Relaxed surfaces of PrP (Fm-3m)

Miller indices refer to the conventional cell with roughly a = 5.9 Å. A slab's termination, or an adsorbate's site, needn't be the most stable one. Unless it was free, the lattice is the bulk crystal's, which may come from another functional.

A (100) slab (3 P and 3 Pr atoms), relaxed in RPBE:
6
Lattice="4.2405 0 0 0 4.2405 0 0 0 21.557" pbc="T T F"
P 2.12 2.12 7.789
Pr 0 0 7.884
P 0 0 10.779
Pr 2.12 2.12 10.779
Pr 0 0 13.673
P 2.12 2.12 13.768

A (100) slab with H added as an adsorbate (1 H, 6 P and 6 Pr atoms), relaxed in RPBE with the first 8 atoms held:
13
Lattice="4.2405 4.2405 0 -4.2405 4.2405 0 0 0 21.557" pbc="T T F"
P -2.12 2.12 6.539
P 2.12 2.12 6.539
Pr 0 0 6.634
Pr 0 4.241 6.634
P 0 0 9.529
Pr -2.12 2.12 9.529
Pr 2.12 2.12 9.529
P 0 4.241 9.529
Pr -0.055 4.221 12.382
Pr 4.186 4.26 12.382
P 2.07 2.12 12.569
P 1.998 6.361 12.588
H -1.197 2.12 13.626

A (100) slab with H added as an adsorbate (1 H, 6 P and 6 Pr atoms), relaxed in RPBE with the first 8 atoms held:
13
Lattice="4.2405 4.2405 0 -4.2405 4.2405 0 0 0 21.557" pbc="T T F"
P -2.12 2.12 6.539
P 2.12 2.12 6.539
Pr 0 0 6.634
Pr 0 4.241 6.634
P 0 0 9.529
Pr -2.12 2.12 9.529
Pr 2.12 2.12 9.529
P 0 4.241 9.529
Pr 0 0 12.367
Pr 0 4.241 12.367
P -2.12 2.12 12.578
P 2.12 2.12 12.637
H 2.12 2.12 14.079

A (100) slab with H added as an adsorbate (1 H, 6 P and 6 Pr atoms), relaxed in RPBE with the first 8 atoms held:
13
Lattice="4.2405 4.2405 0 -4.2405 4.2405 0 0 0 21.557" pbc="T T F"
P -2.12 2.12 6.539
P 2.12 2.12 6.539
Pr 0 0 6.634
Pr 0 4.241 6.634
P 0 0 9.529
Pr -2.12 2.12 9.529
Pr 2.12 2.12 9.529
P 0 4.241 9.529
Pr -0.038 4.202 12.366
Pr 4.194 4.194 12.384
P 2.054 2.054 12.601
P 2.08 6.32 12.576
H 2.563 2.563 13.866

A (100) slab with CH3 added as an adsorbate (1 C, 3 H, 6 P and 6 Pr atoms), relaxed in RPBE with the first 8 atoms held:
16
Lattice="4.2405 4.2405 0 -4.2405 4.2405 0 0 0 21.557" pbc="T T F"
P -2.12 2.12 6.539
P 2.12 2.12 6.539
Pr 0 0 6.634
Pr 0 4.241 6.634
P 0 0 9.529
Pr -2.12 2.12 9.529
Pr 2.12 2.12 9.529
P 0 4.241 9.529
Pr -0.052 4.234 12.356
Pr 4.189 4.247 12.356
P 2.074 2.12 12.58
P 2.064 6.361 12.732
C -1.625 2.125 14.584
H -1.029 1.24 14.869
H -1.026 3.009 14.864
H 1.726 6.369 15.229

A (100) slab with CH3 added as an adsorbate (1 C, 3 H, 6 P and 6 Pr atoms), relaxed in RPBE with the first 8 atoms held:
16
Lattice="4.2405 4.2405 0 -4.2405 4.2405 0 0 0 21.557" pbc="T T F"
P -2.12 2.12 6.539
P 2.12 2.12 6.539
Pr 0 0 6.634
Pr 0 4.241 6.634
P 0 0 9.529
Pr -2.12 2.12 9.529
Pr 2.12 2.12 9.529
P 0 4.241 9.529
Pr -0.025 4.222 12.351
Pr -0.01 8.468 12.352
P 2.098 6.335 12.586
P 2.1 2.106 12.762
C -1.941 6.531 14.684
H 2.094 3.322 15.013
H -0.92 6.277 15.011
H 1.603 1.625 15.213
